Relaxed structures: Fm-3m NdS(100) on Pm-3m LaCd(100)

1 cell of NdS(100) on 1 of LaCd(100), with [01-1] along [010]; the film is strained by −3.7% and −3.7% in the plane and +0.5% along its normal. The learned potential PET-MAD placed the film on the substrate, for up to three pairs of terminations. DFT then relaxed up to 6 Å on each side of the interface, with the rest of the substrate held and the rest of the film rigid, and the same atoms of each slab alone.

The interface (3 Cd, 3 La, 5 Nd and 5 S atoms), relaxed in r2SCAN+rVV10:
16
Lattice="3.9053 0 0 0 3.9053 0 0 0 38.4" pbc="T T F"
Cd 1.957 1.944 6.882
La 0.003 3.897 8.702
Cd 1.96 1.954 10.66
La 0.006 3.904 12.658
Cd 1.96 1.953 14.604
La 0.009 0.001 16.562
S 0.009 3.904 19.422
Nd 1.962 1.952 19.633
Nd 0.009 3.904 22.334
S 1.962 1.951 22.41
Nd 1.962 1.95 25.233
S 0.009 3.903 25.233
Nd 0.007 0.003 28.215
S 1.959 1.957 28.186
Nd 1.96 1.958 31.047
S 0.008 0.006 31.402

The slab of Pm-3m LaCd(100) alone (3 Cd and 3 La atoms), relaxed in r2SCAN+rVV10:
6
Lattice="3.9053 0 0 0 3.9053 0 0 0 23.04" pbc="T T F"
Cd 1.957 1.944 6.784
La 0.003 3.897 8.604
Cd 1.96 1.954 10.562
La 0.007 0.003 12.546
Cd 1.96 1.955 14.524
La 0.007 0.003 16.325

The strained slab of Fm-3m NdS(100) alone (5 Nd and 5 S atoms), relaxed in r2SCAN+rVV10:
10
Lattice="3.9053 0 0 0 3.9053 0 0 0 25.6" pbc="T T F"
S 0.014 3.896 6.842
Nd 1.966 1.943 7.269
Nd 0.015 3.895 9.907
S 1.967 1.942 9.99
Nd 1.968 1.941 12.799
S 0.016 3.894 12.799
S 1.966 1.947 15.753
Nd 0.014 3.899 15.781
Nd 1.967 1.949 18.614
S 0.015 3.902 18.969

The interface (3 Cd, 3 La, 5 Nd and 5 S atoms), relaxed in r2SCAN+rVV10:
16
Lattice="3.9053 0 0 0 3.9053 0 0 0 38.4" pbc="T T F"
La 0.001 3.9 7.047
Cd 1.954 1.95 8.799
La 3.904 0.002 10.817
Cd 1.948 1.953 12.751
La 3.896 0.001 14.77
Cd 1.943 1.952 16.655
Nd 3.887 0.003 18.864
S 1.934 1.956 19.46
S 3.882 0.003 22.067
Nd 1.93 1.956 22.305
Nd 3.882 0.003 25.103
S 1.929 1.956 25.103
S 3.879 0.009 28.057
Nd 1.927 1.961 28.085
Nd 3.88 0.011 30.918
S 1.928 1.964 31.273

The slab of Pm-3m LaCd(100) alone (3 Cd and 3 La atoms), relaxed in r2SCAN+rVV10:
6
Lattice="3.9053 0 0 0 3.9053 0 0 0 23.04" pbc="T T F"
La 0.001 3.9 6.777
Cd 1.954 1.95 8.528
La 3.904 0.002 10.547
Cd 1.951 1.953 12.521
La 3.902 0 14.503
Cd 1.95 1.952 16.434
